Relaxed structures from a DFT study of these cases:
- a 2-atom W cluster on Rh(111)
- a single W adatom on Rh(111)
- a 3-atom W cluster on Rh(111)
- a 4-atom W cluster on Rh(111)
- a 5-atom W cluster on Rh(111)
- a 6-atom W cluster on Rh(111)

They can include metastable forms and reference structures, such as a clean host or a free molecule. Learned potentials proposed many of the starting structures, and made any amorphous part.

A slab (Rh64W4), relaxed in RPBE with the first 32 atoms held:
68
Lattice="10.9002 0 0 5.4501 9.4399 0 0 0 25.5347" pbc="T T F"
Rh 1.362 0.787 2.035
Rh 4.088 0.787 2.035
Rh 6.812 0.787 2.035
Rh 9.538 0.787 2.035
Rh 2.725 3.147 2.035
Rh 5.45 3.147 2.035
Rh 8.175 3.147 2.035
Rh 10.9 3.147 2.035
Rh 4.088 5.506 2.035
Rh 6.812 5.506 2.035
Rh 9.538 5.506 2.035
Rh 12.262 5.506 2.035
Rh 5.45 7.866 2.035
Rh 8.175 7.866 2.035
Rh 10.9 7.866 2.035
Rh 13.625 7.866 2.035
Rh 2.725 1.573 4.259
Rh 5.45 1.573 4.259
Rh 8.175 1.573 4.259
Rh 10.9 1.573 4.259
Rh 4.088 3.933 4.259
Rh 6.812 3.933 4.259
Rh 9.538 3.933 4.259
Rh 12.262 3.933 4.259
Rh 5.45 6.293 4.259
Rh 8.175 6.293 4.259
Rh 10.9 6.293 4.259
Rh 13.625 6.293 4.259
Rh 6.812 8.653 4.259
Rh 9.538 8.653 4.259
Rh 12.262 8.653 4.259
Rh 14.988 8.653 4.259
Rh 5.45 0.004 6.432
Rh 1.368 2.357 6.446
Rh 4.087 2.363 6.421
Rh 6.813 2.363 6.421
Rh 9.532 2.357 6.446
Rh 5.45 4.723 6.431
Rh 10.9 4.721 6.447
Rh 2.738 4.723 6.45
Rh 8.162 4.723 6.45
Rh 4.086 7.069 6.464
Rh 6.814 7.069 6.464
Rh 9.54 7.088 6.457
Rh 12.26 7.088 6.457
Rh 5.45 9.436 6.453
Rh 8.187 9.436 6.457
Rh 13.614 9.436 6.457
Rh 1.348 0.774 8.647
Rh 9.552 0.774 8.648
Rh 5.45 3.134 8.585
Rh 10.9 3.145 8.645
Rh 9.552 5.523 8.647
Rh 12.249 5.523 8.646
Rh 4.033 0.773 8.697
Rh 6.867 0.773 8.696
Rh 2.636 3.173 8.714
Rh 8.265 3.174 8.714
Rh 5.45 7.874 8.658
Rh 8.164 7.853 8.658
Rh 13.636 7.853 8.658
Rh 4.05 5.511 8.765
Rh 6.85 5.511 8.765
Rh 10.9 7.868 8.766
W 5.45 0.366 10.725
W 4.071 2.478 10.709
W 6.829 2.478 10.708
W 5.45 4.599 10.682

A slab (Rh64W4, net moment 3 μB), relaxed in r2SCAN+rVV10 with the first 32 atoms held:
68
Lattice="10.7147 0 0 5.3573 9.2792 0 0 0 25.1" pbc="T T F"
Rh 1.339 0.774 2
Rh 4.019 0.774 2
Rh 6.696 0.774 2
Rh 9.376 0.774 2
Rh 2.679 3.093 2
Rh 5.357 3.093 2
Rh 8.036 3.093 2
Rh 10.715 3.093 2
Rh 4.019 5.412 2
Rh 6.696 5.412 2
Rh 9.376 5.412 2
Rh 12.054 5.412 2
Rh 5.357 7.732 2
Rh 8.036 7.732 2
Rh 10.715 7.732 2
Rh 13.393 7.732 2
Rh 2.679 1.546 4.187
Rh 5.357 1.546 4.187
Rh 8.036 1.546 4.187
Rh 10.715 1.546 4.187
Rh 4.019 3.866 4.187
Rh 6.696 3.866 4.187
Rh 9.376 3.866 4.187
Rh 12.054 3.866 4.187
Rh 5.357 6.186 4.187
Rh 8.036 6.186 4.187
Rh 10.715 6.186 4.187
Rh 13.393 6.186 4.187
Rh 6.696 8.506 4.187
Rh 9.376 8.506 4.187
Rh 12.054 8.506 4.187
Rh 14.733 8.506 4.187
Rh 5.357 0.006 6.333
Rh 1.34 2.311 6.333
Rh 4.024 2.316 6.333
Rh 6.691 2.316 6.333
Rh 9.375 2.311 6.333
Rh 2.687 4.643 6.333
Rh 8.028 4.643 6.333
Rh 10.715 4.639 6.334
Rh 9.368 6.964 6.333
Rh 12.061 6.964 6.333
Rh 2.698 0.011 6.369
Rh 8.016 0.011 6.369
Rh 10.714 0.005 6.355
Rh 5.357 4.617 6.369
Rh 6.701 6.956 6.355
Rh 14.727 6.956 6.355
Rh 1.31 0.771 8.53
Rh 9.404 0.771 8.53
Rh 10.715 3.092 8.503
Rh 4.005 5.439 8.53
Rh 6.709 5.439 8.53
Rh 9.374 5.414 8.503
Rh 12.055 5.413 8.503
Rh 5.357 7.732 8.506
Rh 8.019 7.708 8.53
Rh 13.409 7.709 8.53
Rh 3.941 0.729 8.591
Rh 6.773 0.73 8.592
Rh 2.567 3.157 8.562
Rh 5.358 3.181 8.592
Rh 8.148 3.158 8.562
Rh 10.714 7.604 8.562
W 3.953 2.357 10.402
W 6.764 2.358 10.402
W 10.714 9.203 10.402
W 5.358 1.547 12.248

A slab (Rh64W4), relaxed in RPBE with the first 32 atoms held:
68
Lattice="10.9002 0 0 5.4501 9.4399 0 0 0 25.5347" pbc="T T F"
Rh 1.362 0.787 2.035
Rh 4.088 0.787 2.035
Rh 6.812 0.787 2.035
Rh 9.538 0.787 2.035
Rh 2.725 3.147 2.035
Rh 5.45 3.147 2.035
Rh 8.175 3.147 2.035
Rh 10.9 3.147 2.035
Rh 4.088 5.506 2.035
Rh 6.812 5.506 2.035
Rh 9.538 5.506 2.035
Rh 12.262 5.506 2.035
Rh 5.45 7.866 2.035
Rh 8.175 7.866 2.035
Rh 10.9 7.866 2.035
Rh 13.625 7.866 2.035
Rh 2.725 1.573 4.259
Rh 5.45 1.573 4.259
Rh 8.175 1.573 4.259
Rh 10.9 1.573 4.259
Rh 4.088 3.933 4.259
Rh 6.812 3.933 4.259
Rh 9.538 3.933 4.259
Rh 12.262 3.933 4.259
Rh 5.45 6.293 4.259
Rh 8.175 6.293 4.259
Rh 10.9 6.293 4.259
Rh 13.625 6.293 4.259
Rh 6.812 8.653 4.259
Rh 9.538 8.653 4.259
Rh 12.262 8.653 4.259
Rh 14.988 8.653 4.259
Rh 5.45 0.008 6.439
Rh 1.365 2.352 6.436
Rh 4.095 2.356 6.438
Rh 6.806 2.356 6.438
Rh 9.535 2.352 6.436
Rh 2.733 4.721 6.436
Rh 8.167 4.721 6.436
Rh 10.9 4.72 6.434
Rh 6.819 7.076 6.45
Rh 9.533 7.086 6.436
Rh 12.268 7.086 6.436
Rh 14.982 7.076 6.45
Rh 2.747 0.012 6.471
Rh 8.153 0.012 6.471
Rh 10.9 0.007 6.45
Rh 5.45 4.694 6.472
Rh 10.9 3.148 8.636
Rh 9.539 5.506 8.636
Rh 12.262 5.506 8.636
Rh 5.45 7.866 8.632
Rh 4.008 0.741 8.744
Rh 6.892 0.741 8.743
Rh 1.331 0.783 8.662
Rh 9.569 0.783 8.662
Rh 2.613 3.211 8.717
Rh 5.45 3.238 8.744
Rh 8.287 3.211 8.717
Rh 4.075 5.535 8.662
Rh 6.826 5.535 8.662
Rh 10.9 7.737 8.717
Rh 8.157 7.841 8.662
Rh 13.644 7.841 8.662
W 4.031 2.393 10.575
W 6.869 2.392 10.575
W 10.9 9.375 10.575
W 5.45 1.573 12.443

A slab (Rh64W5), relaxed in PBEsol with the first 32 atoms held:
69
Lattice="10.692 0 0 5.346 9.2596 0 0 0 25.047" pbc="T T F"
Rh 1.336 0.772 1.996
Rh 4.01 0.772 1.996
Rh 6.682 0.772 1.996
Rh 9.356 0.772 1.996
Rh 2.673 3.087 1.996
Rh 5.346 3.087 1.996
Rh 8.019 3.087 1.996
Rh 10.692 3.087 1.996
Rh 4.01 5.401 1.996
Rh 6.682 5.401 1.996
Rh 9.356 5.401 1.996
Rh 12.028 5.401 1.996
Rh 5.346 7.716 1.996
Rh 8.019 7.716 1.996
Rh 10.692 7.716 1.996
Rh 13.365 7.716 1.996
Rh 2.673 1.543 4.178
Rh 5.346 1.543 4.178
Rh 8.019 1.543 4.178
Rh 10.692 1.543 4.178
Rh 4.01 3.858 4.178
Rh 6.682 3.858 4.178
Rh 9.356 3.858 4.178
Rh 12.028 3.858 4.178
Rh 5.346 6.173 4.178
Rh 8.019 6.173 4.178
Rh 10.692 6.173 4.178
Rh 13.365 6.173 4.178
Rh 6.682 8.488 4.178
Rh 9.356 8.488 4.178
Rh 12.028 8.488 4.178
Rh 14.702 8.488 4.178
Rh 2.679 -0.001 6.337
Rh 5.349 0.001 6.314
Rh 1.339 2.321 6.337
Rh 4.013 2.317 6.347
Rh 6.674 2.307 6.339
Rh 9.356 2.309 6.333
Rh 2.675 4.632 6.314
Rh 5.335 4.626 6.339
Rh 8.023 4.632 6.334
Rh 10.701 4.631 6.34
Rh 6.678 6.948 6.333
Rh 12.031 6.946 6.314
Rh 9.361 6.952 6.339
Rh 14.697 6.951 6.308
Rh 13.368 9.252 6.308
Rh 16.033 9.257 6.339
Rh 1.33 0.768 8.493
Rh 6.7 0.815 8.508
Rh 5.352 3.09 8.524
Rh 8.022 3.101 8.492
Rh 10.676 3.069 8.497
Rh 4.056 5.393 8.507
Rh 6.696 5.396 8.493
Rh 9.338 5.391 8.496
Rh 7.996 7.711 8.497
Rh 13.356 7.71 8.502
Rh 3.964 0.797 8.575
Rh 9.39 0.799 8.562
Rh 2.672 3.037 8.576
Rh 11.983 5.356 8.57
Rh 5.389 7.733 8.56
Rh 10.63 7.699 8.569
W 13.421 4.762 10.479
W 10.825 9.246 10.473
W 12.019 6.943 10.588
W 14.653 6.94 10.557
W 13.333 9.21 10.561

A slab (Rh64W5), relaxed in PBEsol with the first 32 atoms held:
69
Lattice="10.692 0 0 5.346 9.2596 0 0 0 25.047" pbc="T T F"
Rh 1.336 0.772 1.996
Rh 4.01 0.772 1.996
Rh 6.682 0.772 1.996
Rh 9.356 0.772 1.996
Rh 2.673 3.087 1.996
Rh 5.346 3.087 1.996
Rh 8.019 3.087 1.996
Rh 10.692 3.087 1.996
Rh 4.01 5.401 1.996
Rh 6.682 5.401 1.996
Rh 9.356 5.401 1.996
Rh 12.028 5.401 1.996
Rh 5.346 7.716 1.996
Rh 8.019 7.716 1.996
Rh 10.692 7.716 1.996
Rh 13.365 7.716 1.996
Rh 2.673 1.543 4.178
Rh 5.346 1.543 4.178
Rh 8.019 1.543 4.178
Rh 10.692 1.543 4.178
Rh 4.01 3.858 4.178
Rh 6.682 3.858 4.178
Rh 9.356 3.858 4.178
Rh 12.028 3.858 4.178
Rh 5.346 6.173 4.178
Rh 8.019 6.173 4.178
Rh 10.692 6.173 4.178
Rh 13.365 6.173 4.178
Rh 6.682 8.488 4.178
Rh 9.356 8.488 4.178
Rh 12.028 8.488 4.178
Rh 14.702 8.488 4.178
Rh 2.672 -0.001 6.339
Rh 5.344 0.003 6.308
Rh 8.018 0.014 6.342
Rh 1.333 2.299 6.321
Rh 4.011 2.312 6.308
Rh 6.678 2.312 6.327
Rh 9.345 2.311 6.34
Rh 2.679 4.64 6.301
Rh 5.358 4.622 6.342
Rh 8.01 4.623 6.34
Rh 10.686 4.627 6.327
Rh 9.34 6.95 6.321
Rh 12.04 6.944 6.302
Rh 4.021 6.952 6.337
Rh 0.01 0.009 6.354
Rh 6.695 6.949 6.354
Rh 6.74 0.694 8.537
Rh 4.023 0.779 8.469
Rh 9.381 0.766 8.508
Rh 10.663 3.085 8.487
Rh 2.574 3.176 8.471
Rh 5.308 3.175 8.537
Rh 3.999 5.428 8.491
Rh 6.69 5.426 8.508
Rh 9.339 5.377 8.487
Rh 12.03 5.402 8.476
Rh 10.72 7.586 8.472
Rh 5.345 7.716 8.501
Rh 13.383 7.694 8.491
Rh 1.311 0.798 8.63
Rh 8.038 3.098 8.647
Rh 8.029 7.681 8.629
W 6.482 2.199 10.423
W 3.723 2.365 10.456
W 10.592 8.986 10.456
W 2.76 0.051 10.575
W 4.891 1.28 12.283

A slab (Rh64W5), relaxed in PBEsol with the first 32 atoms held:
69
Lattice="10.692 0 0 5.346 9.2596 0 0 0 25.047" pbc="T T F"
Rh 1.336 0.772 1.996
Rh 4.01 0.772 1.996
Rh 6.682 0.772 1.996
Rh 9.356 0.772 1.996
Rh 2.673 3.087 1.996
Rh 5.346 3.087 1.996
Rh 8.019 3.087 1.996
Rh 10.692 3.087 1.996
Rh 4.01 5.401 1.996
Rh 6.682 5.401 1.996
Rh 9.356 5.401 1.996
Rh 12.028 5.401 1.996
Rh 5.346 7.716 1.996
Rh 8.019 7.716 1.996
Rh 10.692 7.716 1.996
Rh 13.365 7.716 1.996
Rh 2.673 1.543 4.178
Rh 5.346 1.543 4.178
Rh 8.019 1.543 4.178
Rh 10.692 1.543 4.178
Rh 4.01 3.858 4.178
Rh 6.682 3.858 4.178
Rh 9.356 3.858 4.178
Rh 12.028 3.858 4.178
Rh 5.346 6.173 4.178
Rh 8.019 6.173 4.178
Rh 10.692 6.173 4.178
Rh 13.365 6.173 4.178
Rh 6.682 8.488 4.178
Rh 9.356 8.488 4.178
Rh 12.028 8.488 4.178
Rh 14.702 8.488 4.178
Rh 5.346 0.001 6.337
Rh 4.012 2.313 6.337
Rh 6.681 2.314 6.337
Rh 9.36 2.321 6.314
Rh 12.017 2.315 6.342
Rh 5.35 4.629 6.328
Rh 8.012 4.641 6.325
Rh 10.699 4.626 6.348
Rh 13.359 4.639 6.342
Rh 4.022 6.939 6.302
Rh 9.342 6.945 6.326
Rh 12.025 6.937 6.314
Rh 5.357 9.252 6.302
Rh 8.022 9.257 6.328
Rh 13.374 9.254 6.295
Rh 6.672 6.95 6.357
Rh 4 0.784 8.498
Rh 9.322 0.804 8.464
Rh 2.67 3.088 8.487
Rh 5.331 3.088 8.498
Rh 10.687 3.102 8.531
Rh 6.696 5.389 8.499
Rh 9.359 5.399 8.485
Rh 12.013 5.398 8.531
Rh 8.036 7.711 8.499
Rh 13.32 7.73 8.463
Rh 1.383 0.794 8.569
Rh 6.675 0.776 8.607
Rh 7.999 3.116 8.6
Rh 4.013 5.35 8.569
Rh 5.367 7.704 8.566
Rh 10.656 7.72 8.6
W 10.611 0.15 10.438
W 14.53 6.939 10.437
W 8.179 1.537 10.526
W 12.114 8.351 10.526
W 14.065 8.855 11.93

A slab (Rh64W5), relaxed in PBEsol with the first 32 atoms held:
69
Lattice="10.692 0 0 5.346 9.2596 0 0 0 25.047" pbc="T T F"
Rh 1.336 0.772 1.996
Rh 4.01 0.772 1.996
Rh 6.682 0.772 1.996
Rh 9.356 0.772 1.996
Rh 2.673 3.087 1.996
Rh 5.346 3.087 1.996
Rh 8.019 3.087 1.996
Rh 10.692 3.087 1.996
Rh 4.01 5.401 1.996
Rh 6.682 5.401 1.996
Rh 9.356 5.401 1.996
Rh 12.028 5.401 1.996
Rh 5.346 7.716 1.996
Rh 8.019 7.716 1.996
Rh 10.692 7.716 1.996
Rh 13.365 7.716 1.996
Rh 2.673 1.543 4.178
Rh 5.346 1.543 4.178
Rh 8.019 1.543 4.178
Rh 10.692 1.543 4.178
Rh 4.01 3.858 4.178
Rh 6.682 3.858 4.178
Rh 9.356 3.858 4.178
Rh 12.028 3.858 4.178
Rh 5.346 6.173 4.178
Rh 8.019 6.173 4.178
Rh 10.692 6.173 4.178
Rh 13.365 6.173 4.178
Rh 6.682 8.488 4.178
Rh 9.356 8.488 4.178
Rh 12.028 8.488 4.178
Rh 14.702 8.488 4.178
Rh 4.012 2.314 6.332
Rh 6.686 2.309 6.33
Rh 9.364 2.309 6.335
Rh 12.027 2.314 6.344
Rh 2.683 4.633 6.347
Rh 8.021 4.633 6.347
Rh 10.691 4.633 6.345
Rh 9.366 6.945 6.31
Rh 10.686 9.247 6.342
Rh 5.346 9.256 6.313
Rh 8.021 9.251 6.312
Rh 13.374 9.256 6.345
Rh 5.365 4.637 6.363
Rh 6.676 6.929 6.356
Rh 12.023 6.947 6.352
Rh 14.699 6.948 6.35
Rh 1.355 0.83 8.521
Rh 6.701 0.78 8.491
Rh 2.677 3.105 8.495
Rh 5.347 3.065 8.493
Rh 8.014 3.082 8.505
Rh 10.677 3.101 8.497
W 6.715 5.335 8.492
Rh 3.986 5.42 8.542
Rh 12.042 5.39 8.507
Rh 5.304 7.694 8.547
Rh 7.997 7.717 8.456
Rh 13.345 7.719 8.505
Rh 4.073 0.829 8.565
Rh 9.34 0.79 8.592
Rh 9.347 5.37 8.577
Rh 10.708 7.742 8.623
W 9.265 7.021 10.488
W 5.578 9.177 10.509
W 8.143 9.251 10.516
Rh 5.471 4.824 10.562
W 6.658 6.946 10.675

A slab (Rh64W5, net moment 2.8 μB), relaxed in r2SCAN+rVV10 with the first 32 atoms held:
69
Lattice="10.7147 0 0 5.3573 9.2792 0 0 0 25.1" pbc="T T F"
Rh 1.339 0.774 2
Rh 4.019 0.774 2
Rh 6.696 0.774 2
Rh 9.376 0.774 2
Rh 2.679 3.093 2
Rh 5.357 3.093 2
Rh 8.036 3.093 2
Rh 10.715 3.093 2
Rh 4.019 5.412 2
Rh 6.696 5.412 2
Rh 9.376 5.412 2
Rh 12.054 5.412 2
Rh 5.357 7.732 2
Rh 8.036 7.732 2
Rh 10.715 7.732 2
Rh 13.393 7.732 2
Rh 2.679 1.546 4.187
Rh 5.357 1.546 4.187
Rh 8.036 1.546 4.187
Rh 10.715 1.546 4.187
Rh 4.019 3.866 4.187
Rh 6.696 3.866 4.187
Rh 9.376 3.866 4.187
Rh 12.054 3.866 4.187
Rh 5.357 6.186 4.187
Rh 8.036 6.186 4.187
Rh 10.715 6.186 4.187
Rh 13.393 6.186 4.187
Rh 6.696 8.506 4.187
Rh 9.376 8.506 4.187
Rh 12.054 8.506 4.187
Rh 14.733 8.506 4.187
Rh 5.359 0.001 6.327
Rh 2.68 4.641 6.326
Rh 12.055 6.96 6.326
Rh 14.728 6.965 6.322
Rh 13.396 9.272 6.323
Rh 4.022 2.322 6.358
Rh 6.687 2.311 6.357
Rh 9.374 2.315 6.35
Rh 12.054 2.325 6.35
Rh 5.345 4.635 6.357
Rh 8.039 4.641 6.359
Rh 10.723 4.641 6.356
Rh 6.692 6.961 6.35
Rh 9.38 6.966 6.356
Rh 8.041 9.276 6.351
Rh 16.065 9.276 6.353
Rh 1.33 0.769 8.519
Rh 6.709 0.817 8.535
Rh 5.36 3.094 8.543
Rh 8.036 3.105 8.521
Rh 10.697 3.075 8.523
Rh 4.062 5.399 8.531
Rh 6.707 5.407 8.521
Rh 9.359 5.403 8.526
Rh 8.012 7.727 8.523
Rh 13.383 7.725 8.519
Rh 3.968 0.8 8.608
Rh 9.411 0.799 8.593
Rh 2.676 3.039 8.608
Rh 12.011 5.364 8.594
Rh 10.65 7.719 8.593
Rh 5.399 7.75 8.592
W 13.458 4.785 10.507
W 10.865 9.266 10.502
W 12.038 6.954 10.597
W 14.684 6.968 10.586
W 13.375 9.219 10.591

A slab (Rh64W5), relaxed in RPBE with the first 32 atoms held:
69
Lattice="10.9002 0 0 5.4501 9.4399 0 0 0 25.5347" pbc="T T F"
Rh 1.362 0.787 2.035
Rh 4.088 0.787 2.035
Rh 6.812 0.787 2.035
Rh 9.538 0.787 2.035
Rh 2.725 3.147 2.035
Rh 5.45 3.147 2.035
Rh 8.175 3.147 2.035
Rh 10.9 3.147 2.035
Rh 4.088 5.506 2.035
Rh 6.812 5.506 2.035
Rh 9.538 5.506 2.035
Rh 12.262 5.506 2.035
Rh 5.45 7.866 2.035
Rh 8.175 7.866 2.035
Rh 10.9 7.866 2.035
Rh 13.625 7.866 2.035
Rh 2.725 1.573 4.259
Rh 5.45 1.573 4.259
Rh 8.175 1.573 4.259
Rh 10.9 1.573 4.259
Rh 4.088 3.933 4.259
Rh 6.812 3.933 4.259
Rh 9.538 3.933 4.259
Rh 12.262 3.933 4.259
Rh 5.45 6.293 4.259
Rh 8.175 6.293 4.259
Rh 10.9 6.293 4.259
Rh 13.625 6.293 4.259
Rh 6.812 8.653 4.259
Rh 9.538 8.653 4.259
Rh 12.262 8.653 4.259
Rh 14.988 8.653 4.259
Rh 5.452 0.001 6.432
Rh 2.727 4.721 6.432
Rh 12.265 7.081 6.432
Rh 14.982 7.086 6.426
Rh 13.628 9.431 6.426
Rh 6.803 2.349 6.459
Rh 4.09 2.361 6.467
Rh 9.539 2.353 6.452
Rh 12.265 2.366 6.456
Rh 5.436 4.717 6.459
Rh 8.179 4.722 6.452
Rh 10.912 4.722 6.46
Rh 6.807 7.084 6.452
Rh 9.545 7.089 6.459
Rh 8.182 9.439 6.456
Rh 16.345 9.437 6.458
Rh 1.358 0.784 8.656
Rh 6.83 0.831 8.68
Rh 9.573 0.815 8.737
Rh 5.456 3.15 8.679
Rh 10.88 3.125 8.661
Rh 8.177 3.161 8.651
Rh 4.135 5.497 8.678
Rh 6.826 5.5 8.651
Rh 9.519 5.495 8.655
Rh 12.215 5.458 8.746
Rh 10.834 7.85 8.745
Rh 5.494 7.883 8.736
Rh 8.148 7.86 8.66
Rh 13.618 7.861 8.663
Rh 4.043 0.812 8.757
Rh 2.724 3.098 8.757
W 13.685 4.88 10.677
W 14.928 7.079 10.749
W 11.06 9.415 10.671
W 12.267 7.086 10.771
W 13.592 9.378 10.753

A slab (Rh64W5, net moment 3 μB), relaxed in r2SCAN+rVV10 with the first 32 atoms held:
69
Lattice="10.7147 0 0 5.3573 9.2792 0 0 0 25.1" pbc="T T F"
Rh 1.339 0.774 2
Rh 4.019 0.774 2
Rh 6.696 0.774 2
Rh 9.376 0.774 2
Rh 2.679 3.093 2
Rh 5.357 3.093 2
Rh 8.036 3.093 2
Rh 10.715 3.093 2
Rh 4.019 5.412 2
Rh 6.696 5.412 2
Rh 9.376 5.412 2
Rh 12.054 5.412 2
Rh 5.357 7.732 2
Rh 8.036 7.732 2
Rh 10.715 7.732 2
Rh 13.393 7.732 2
Rh 2.679 1.546 4.187
Rh 5.357 1.546 4.187
Rh 8.036 1.546 4.187
Rh 10.715 1.546 4.187
Rh 4.019 3.866 4.187
Rh 6.696 3.866 4.187
Rh 9.376 3.866 4.187
Rh 12.054 3.866 4.187
Rh 5.357 6.186 4.187
Rh 8.036 6.186 4.187
Rh 10.715 6.186 4.187
Rh 13.393 6.186 4.187
Rh 6.696 8.506 4.187
Rh 9.376 8.506 4.187
Rh 12.054 8.506 4.187
Rh 14.733 8.506 4.187
Rh 5.354 0.001 6.319
Rh 1.336 2.303 6.334
Rh 4.018 2.316 6.319
Rh 6.693 2.317 6.338
Rh 10.709 4.636 6.348
Rh 2.686 4.651 6.317
Rh 9.359 6.965 6.334
Rh 12.068 6.96 6.318
Rh 0.009 0.007 6.375
Rh 8.036 0.016 6.36
Rh 9.366 2.316 6.357
Rh 5.371 4.631 6.36
Rh 8.028 4.633 6.357
Rh 4.03 6.966 6.36
Rh 6.707 6.963 6.375
Rh 8.032 9.277 6.352
Rh 4.025 0.777 8.481
Rh 9.397 0.769 8.535
Rh 10.684 3.089 8.517
Rh 2.573 3.185 8.496
Rh 4.009 5.439 8.52
Rh 6.704 5.434 8.535
Rh 9.356 5.389 8.517
Rh 12.057 5.414 8.507
Rh 10.741 7.595 8.496
Rh 5.356 7.732 8.533
Rh 13.411 7.711 8.52
Rh 6.751 0.692 8.556
Rh 5.314 3.18 8.556
Rh 1.309 0.801 8.661
Rh 8.058 3.106 8.697
Rh 8.045 7.692 8.66
W 6.487 2.198 10.431
W 3.722 2.354 10.476
W 10.596 9.005 10.476
W 2.759 0.047 10.603
W 4.881 1.271 12.312

A slab (Rh64W5), relaxed in RPBE with the first 32 atoms held:
69
Lattice="10.9002 0 0 5.4501 9.4399 0 0 0 25.5347" pbc="T T F"
Rh 1.362 0.787 2.035
Rh 4.088 0.787 2.035
Rh 6.812 0.787 2.035
Rh 9.538 0.787 2.035
Rh 2.725 3.147 2.035
Rh 5.45 3.147 2.035
Rh 8.175 3.147 2.035
Rh 10.9 3.147 2.035
Rh 4.088 5.506 2.035
Rh 6.812 5.506 2.035
Rh 9.538 5.506 2.035
Rh 12.262 5.506 2.035
Rh 5.45 7.866 2.035
Rh 8.175 7.866 2.035
Rh 10.9 7.866 2.035
Rh 13.625 7.866 2.035
Rh 2.725 1.573 4.259
Rh 5.45 1.573 4.259
Rh 8.175 1.573 4.259
Rh 10.9 1.573 4.259
Rh 4.088 3.933 4.259
Rh 6.812 3.933 4.259
Rh 9.538 3.933 4.259
Rh 12.262 3.933 4.259
Rh 5.45 6.293 4.259
Rh 8.175 6.293 4.259
Rh 10.9 6.293 4.259
Rh 13.625 6.293 4.259
Rh 6.812 8.653 4.259
Rh 9.538 8.653 4.259
Rh 12.262 8.653 4.259
Rh 14.988 8.653 4.259
Rh 5.447 0.003 6.424
Rh 1.36 2.342 6.441
Rh 4.089 2.356 6.424
Rh 6.808 2.357 6.443
Rh 2.732 4.729 6.419
Rh 10.894 4.716 6.446
Rh 9.521 7.087 6.441
Rh 12.274 7.081 6.419
Rh 0.011 0.01 6.473
Rh 2.725 -0.001 6.455
Rh 8.173 0.017 6.46
Rh 9.527 2.357 6.458
Rh 5.464 4.71 6.46
Rh 8.167 4.712 6.458
Rh 4.099 7.086 6.455
Rh 6.827 7.084 6.473
Rh 4.095 0.791 8.626
Rh 2.618 3.245 8.649
Rh 4.076 5.535 8.65
Rh 12.262 5.506 8.635
Rh 10.932 7.724 8.649
Rh 6.87 0.7 8.703
Rh 9.563 0.78 8.667
Rh 10.866 3.143 8.651
Rh 5.404 3.24 8.703
Rh 6.82 5.532 8.667
Rh 9.518 5.478 8.651
Rh 13.645 7.842 8.65
Rh 5.448 7.865 8.661
Rh 1.334 0.812 8.812
Rh 8.183 7.829 8.812
Rh 8.186 3.153 8.85
W 6.579 2.225 10.604
W 3.797 2.38 10.643
W 10.772 9.178 10.643
W 2.815 0.052 10.773
W 4.977 1.3 12.514

A slab (Rh64W6), relaxed in PBEsol with the first 32 atoms held:
70
Lattice="10.692 0 0 5.346 9.2596 0 0 0 25.047" pbc="T T F"
Rh 1.336 0.772 1.996
Rh 4.01 0.772 1.996
Rh 6.682 0.772 1.996
Rh 9.356 0.772 1.996
Rh 2.673 3.087 1.996
Rh 5.346 3.087 1.996
Rh 8.019 3.087 1.996
Rh 10.692 3.087 1.996
Rh 4.01 5.401 1.996
Rh 6.682 5.401 1.996
Rh 9.356 5.401 1.996
Rh 12.028 5.401 1.996
Rh 5.346 7.716 1.996
Rh 8.019 7.716 1.996
Rh 10.692 7.716 1.996
Rh 13.365 7.716 1.996
Rh 2.673 1.543 4.178
Rh 5.346 1.543 4.178
Rh 8.019 1.543 4.178
Rh 10.692 1.543 4.178
Rh 4.01 3.858 4.178
Rh 6.682 3.858 4.178
Rh 9.356 3.858 4.178
Rh 12.028 3.858 4.178
Rh 5.346 6.173 4.178
Rh 8.019 6.173 4.178
Rh 10.692 6.173 4.178
Rh 13.365 6.173 4.178
Rh 6.682 8.488 4.178
Rh 9.356 8.488 4.178
Rh 12.028 8.488 4.178
Rh 14.702 8.488 4.178
Rh 2.675 0.011 6.336
Rh 5.354 0.005 6.312
Rh 8.011 0.004 6.313
Rh 10.69 0.011 6.335
Rh 1.336 2.313 6.349
Rh 4.009 2.315 6.321
Rh 6.682 2.306 6.313
Rh 9.356 2.315 6.322
Rh 2.673 4.63 6.349
Rh 5.338 4.623 6.335
Rh 8.027 4.622 6.334
Rh 10.69 4.631 6.349
Rh 6.683 6.945 6.332
Rh 9.366 6.941 6.336
Rh 12.029 6.944 6.321
Rh 14.692 6.941 6.335
Rh 1.337 0.761 8.515
Rh 6.684 0.772 8.534
Rh 4.018 5.406 8.517
Rh 6.683 5.421 8.492
Rh 9.347 5.407 8.515
Rh 5.364 7.707 8.492
Rh 8.004 7.707 8.491
Rh 3.968 0.741 8.553
Rh 9.4 0.74 8.551
Rh 2.625 3.113 8.589
Rh 5.35 3.142 8.551
Rh 8.014 3.141 8.551
Rh 10.737 3.112 8.589
Rh 12.028 5.346 8.589
Rh 10.645 7.695 8.553
Rh 13.415 7.692 8.551
W 4.095 2.266 10.45
W 9.259 2.256 10.455
W 12.029 7.042 10.45
W 5.357 0.006 10.616
W 6.677 2.313 10.613
W 13.361 9.255 10.615
